Relaxed structures: F-43m AlAs(110) on R-3m Sr3V2O8(0001)

5 cells of AlAs(110) on 4 of Sr3V2O8(0001), with [001] along [1-210]; the film is strained by −1.6% and −3.5% in the plane and +1.4% along its normal. The learned potential PET-MAD placed the film on the substrate, for up to three pairs of terminations. DFT then relaxed up to 6 Å on each side of the interface, with the rest of the substrate held and the rest of the film rigid, and the same atoms of each slab alone.

The interface (45 Al, 45 As, 96 O, 36 Sr and 24 V atoms), relaxed in r2SCAN+rVV10:
246
Lattice="5.5787 0 0 0 19.3252 0 0 0 51.2" pbc="T T F"
Sr 5.482 0.011 6.712
Sr 2.693 4.842 6.712
Sr 5.482 9.674 6.712
Sr 2.693 14.505 6.712
O 2.416 0.122 6.953
O 5.205 4.954 6.953
O 2.416 9.785 6.953
O 5.205 14.616 6.953
O 4.235 2.178 7.141
O 1.445 7.01 7.141
O 4.235 11.841 7.141
O 1.445 16.672 7.141
O 1.511 2.726 7.341
O 4.301 7.558 7.341
O 1.511 12.389 7.341
O 4.301 17.22 7.341
V 2.739 1.606 7.724
V 5.528 6.438 7.724
V 2.739 11.269 7.724
V 5.528 16.1 7.724
O 2.981 4.674 8.991
O 0.191 9.505 8.991
O 2.981 14.337 8.991
O 0.191 19.168 8.991
Sr 5.414 3.414 9.129
Sr 2.624 8.245 9.129
Sr 5.414 13.076 9.129
Sr 2.624 17.908 9.129
O 2.885 1.289 9.397
O 0.095 6.12 9.397
O 2.885 10.952 9.397
O 0.095 15.783 9.397
V 5.573 0.002 10.67
V 2.783 4.833 10.67
V 5.573 9.664 10.67
V 2.783 14.496 10.67
O 5.508 1.635 11.164
O 1.397 3.992 11.202
O 2.719 6.466 11.164
O 4.187 8.823 11.202
O 5.508 11.297 11.164
O 1.397 13.654 11.202
O 2.719 16.129 11.164
O 4.187 18.485 11.202
O 4.156 4.078 11.337
O 1.367 8.909 11.337
O 4.156 13.741 11.337
O 1.367 18.572 11.337
Sr 2.789 1.61 11.809
Sr 0 6.442 11.809
Sr 2.789 11.273 11.809
Sr 0 16.104 11.809
Sr 0 3.221 13.229
Sr 2.789 8.052 13.229
Sr 0 12.883 13.229
Sr 2.789 17.715 13.229
O 1.395 0.806 13.827
O 4.183 0.806 13.827
O 2.789 3.22 13.827
O 1.394 5.637 13.827
O 4.185 5.637 13.827
O 0 8.051 13.827
O 1.395 10.468 13.827
O 4.183 10.468 13.827
O 2.789 12.883 13.827
O 1.394 15.3 13.827
O 4.185 15.3 13.827
O 0 17.714 13.827
V 0 0 14.412
V 2.789 4.831 14.412
V 0 9.663 14.412
V 2.789 14.494 14.412
O 0 3.221 15.639
O 2.789 8.052 15.639
O 0 12.883 15.639
O 2.789 17.715 15.639
Sr 2.789 1.61 15.875
Sr 0 6.442 15.875
Sr 2.789 11.273 15.875
Sr 0 16.104 15.875
O 0 0 16.111
O 2.789 4.831 16.111
O 0 9.663 16.111
O 2.789 14.494 16.111
V 0 3.221 17.338
V 2.789 8.052 17.338
V 0 12.883 17.338
V 2.789 17.715 17.338
O 2.789 0.001 17.923
O 1.395 2.415 17.923
O 4.183 2.415 17.923
O 0 4.832 17.923
O 1.394 7.247 17.923
O 4.185 7.247 17.923
O 2.789 9.664 17.923
O 1.395 12.078 17.923
O 4.183 12.078 17.923
O 0 14.495 17.923
O 1.394 16.909 17.923
O 4.185 16.909 17.923
Sr 0 0 18.521
Sr 2.789 4.831 18.521
Sr 0 9.663 18.521
Sr 2.789 14.494 18.521
Sr 2.789 1.61 19.941
Sr 0 6.442 19.941
Sr 2.789 11.273 19.941
Sr 0 16.104 19.941
O 1.267 3.936 20.439
O 1.495 8.887 20.376
O 1.563 18.65 20.386
O 5.388 1.543 20.457
O 2.75 6.388 20.542
O 4.305 8.704 20.539
O 4.052 3.945 20.64
O 1.462 13.578 20.622
O 4.307 13.953 20.57
O 5.325 11.345 20.683
O 2.507 16.085 20.667
O 4.361 18.152 20.837
V 2.817 8.022 21.043
V 5.484 3.142 21.083
V 5.56 12.958 21.216
V 2.728 17.698 21.191
O 2.59 1.458 22.276
O 0.197 6.256 22.334
O 2.349 11.165 22.261
Sr 0.258 0.157 22.508
Sr 2.412 4.694 22.641
Sr 0.248 9.422 22.563
O 2.649 8.16 22.712
O 0.113 2.977 22.763
Sr 2.87 14.501 22.802
O 2.313 17.785 22.821
O 5.44 13.195 22.901
V 2.801 11.162 23.899
V 2.86 1.45 23.961
V 5.384 6.26 24.01
O 4.335 10.497 24.209
O 3.753 5.895 24.303
O 4.201 0.476 24.37
O 3.109 3.028 24.506
O 2.689 12.759 24.487
O 1.359 15.749 24.486
O 4.277 15.957 24.539
O 0.107 7.823 24.61
O 1.453 0.781 24.683
O 1.596 10.261 24.711
O 0.856 5.142 24.76
Sr 2.58 7.93 25.08
Sr 5.564 2.873 25.169
Sr 0.159 12.273 25.174
Sr 2.67 17.836 25.293
V 0.064 15.839 25.506
O 0.104 14.353 26.49
O 0.306 17.339 26.451
As 3.638 0.429 27.798
As 3.521 4.295 27.79
As 3.489 12.084 27.773
As 3.336 15.999 27.947
As 3.607 8.2 27.987
Al 5.034 17.713 28.013
Al 4.828 14.144 28.051
Al 4.746 6.197 28.536
Al 4.678 2.36 28.629
Al 4.718 10.229 28.554
Al 2.397 0.359 29.935
Al 2.379 4.3 30
Al 2.355 12.167 29.957
As 0.805 14.019 29.995
As 0.837 17.862 30.04
As 0.97 2.348 30.11
As 0.941 6.237 30.125
Al 2.321 8.215 30.061
As 0.94 10.185 30.122
Al 2.284 15.942 30.068
As 3.649 0.467 32.068
Al 5.13 2.367 32.122
As 3.685 4.314 32.08
Al 5.109 6.257 32.135
As 3.683 8.206 32.095
Al 5.105 10.17 32.127
As 3.644 12.085 32.068
Al 5.126 13.999 32.08
As 3.667 15.927 32.101
Al 5.108 17.868 32.09
Al 2.332 0.469 34.131
As 0.895 2.402 34.131
Al 2.332 4.334 34.131
As 0.895 6.267 34.131
Al 2.332 8.199 34.131
As 0.895 10.132 34.131
Al 2.332 12.064 34.131
As 0.895 13.997 34.131
Al 2.332 15.929 34.131
As 0.895 17.862 34.131
As 3.684 0.47 36.163
Al 5.122 2.401 36.164
As 3.684 4.335 36.163
Al 5.122 6.266 36.164
As 3.684 8.2 36.163
Al 5.122 10.132 36.164
As 3.684 12.065 36.163
Al 5.122 13.997 36.164
As 3.684 15.93 36.163
Al 5.122 17.862 36.164
Al 2.332 0.469 38.196
As 0.895 2.402 38.196
Al 2.332 4.334 38.196
As 0.895 6.267 38.196
Al 2.332 8.199 38.196
As 0.895 10.132 38.196
Al 2.332 12.064 38.196
As 0.895 13.997 38.196
Al 2.332 15.929 38.196
As 0.895 17.862 38.196
Al 5.101 2.403 40.198
Al 5.101 6.268 40.198
Al 5.101 10.133 40.198
Al 5.101 13.998 40.198
Al 5.101 17.863 40.198
As 3.652 0.471 40.25
As 3.652 4.336 40.25
As 3.652 8.201 40.25
As 3.652 12.066 40.25
As 3.652 15.931 40.25
As 0.896 2.399 42.219
As 0.896 6.264 42.219
As 0.896 10.129 42.219
As 0.896 13.994 42.219
As 0.896 17.859 42.219
Al 2.347 0.466 42.36
Al 2.347 4.331 42.36
Al 2.347 8.196 42.36
Al 2.347 12.062 42.36
Al 2.347 15.927 42.36
Al 4.67 2.402 43.813
Al 4.67 6.267 43.813
Al 4.67 10.132 43.813
Al 4.67 13.997 43.813
Al 4.67 17.862 43.813
As 3.486 0.467 44.531
As 3.486 4.332 44.531
As 3.486 8.197 44.531
As 3.486 12.063 44.531
As 3.486 15.928 44.531

The strained slab of F-43m AlAs(110) alone (45 Al and 45 As atoms), relaxed in r2SCAN+rVV10:
90
Lattice="5.5787 0 0 0 19.3252 0 0 0 30.24" pbc="T T F"
As 3.495 0.478 6.742
As 3.495 4.343 6.742
As 3.495 8.209 6.742
As 3.495 12.074 6.742
As 3.495 15.939 6.742
Al 4.693 2.411 7.45
Al 4.693 6.276 7.45
Al 4.693 10.141 7.45
Al 4.693 14.006 7.45
Al 4.693 17.871 7.45
Al 2.356 0.478 8.921
Al 2.356 4.343 8.921
Al 2.356 8.209 8.921
Al 2.356 12.074 8.921
Al 2.356 15.939 8.921
As 0.905 2.411 9.053
As 0.905 6.276 9.053
As 0.905 10.141 9.053
As 0.905 14.006 9.053
As 0.905 17.871 9.053
As 3.658 0.479 11.027
As 3.658 4.344 11.027
As 3.658 8.209 11.027
As 3.658 12.074 11.027
As 3.658 15.939 11.027
Al 5.11 2.411 11.08
Al 5.11 6.276 11.08
Al 5.11 10.141 11.08
Al 5.11 14.007 11.08
Al 5.11 17.871 11.08
Al 2.336 0.478 13.087
As 0.898 2.411 13.087
Al 2.336 4.343 13.087
As 0.898 6.276 13.087
Al 2.336 8.208 13.087
As 0.898 10.141 13.087
Al 2.336 12.073 13.087
As 0.898 14.006 13.087
Al 2.336 15.938 13.087
As 0.898 17.871 13.087
As 3.688 0.479 15.119
Al 5.125 2.41 15.119
As 3.688 4.343 15.119
Al 5.125 6.275 15.119
As 3.688 8.209 15.119
Al 5.125 10.14 15.119
As 3.688 12.074 15.119
Al 5.125 14.006 15.119
As 3.688 15.939 15.119
Al 5.125 17.87 15.119
Al 2.336 0.478 17.152
As 0.898 2.411 17.151
Al 2.336 4.343 17.152
As 0.898 6.276 17.151
Al 2.336 8.208 17.152
As 0.898 10.141 17.151
Al 2.336 12.073 17.152
As 0.898 14.006 17.151
Al 2.336 15.938 17.152
As 0.898 17.871 17.151
As 3.656 0.48 19.206
Al 5.105 2.412 19.154
As 3.656 4.345 19.206
Al 5.105 6.277 19.154
As 3.656 8.21 19.206
Al 5.105 10.142 19.154
As 3.656 12.075 19.206
Al 5.105 14.007 19.154
As 3.656 15.94 19.206
Al 5.105 17.872 19.154
As 0.9 2.408 21.175
As 0.9 6.273 21.175
As 0.9 10.138 21.175
As 0.9 14.003 21.175
As 0.9 17.868 21.175
Al 2.351 0.475 21.315
Al 2.351 4.34 21.315
Al 2.351 8.205 21.315
Al 2.351 12.07 21.315
Al 2.351 15.935 21.315
Al 4.674 2.411 22.768
Al 4.674 6.276 22.768
Al 4.674 10.141 22.768
Al 4.674 14.006 22.768
Al 4.674 17.871 22.768
As 3.49 0.476 23.487
As 3.49 4.341 23.487
As 3.49 8.206 23.487
As 3.49 12.071 23.487
As 3.49 15.937 23.487
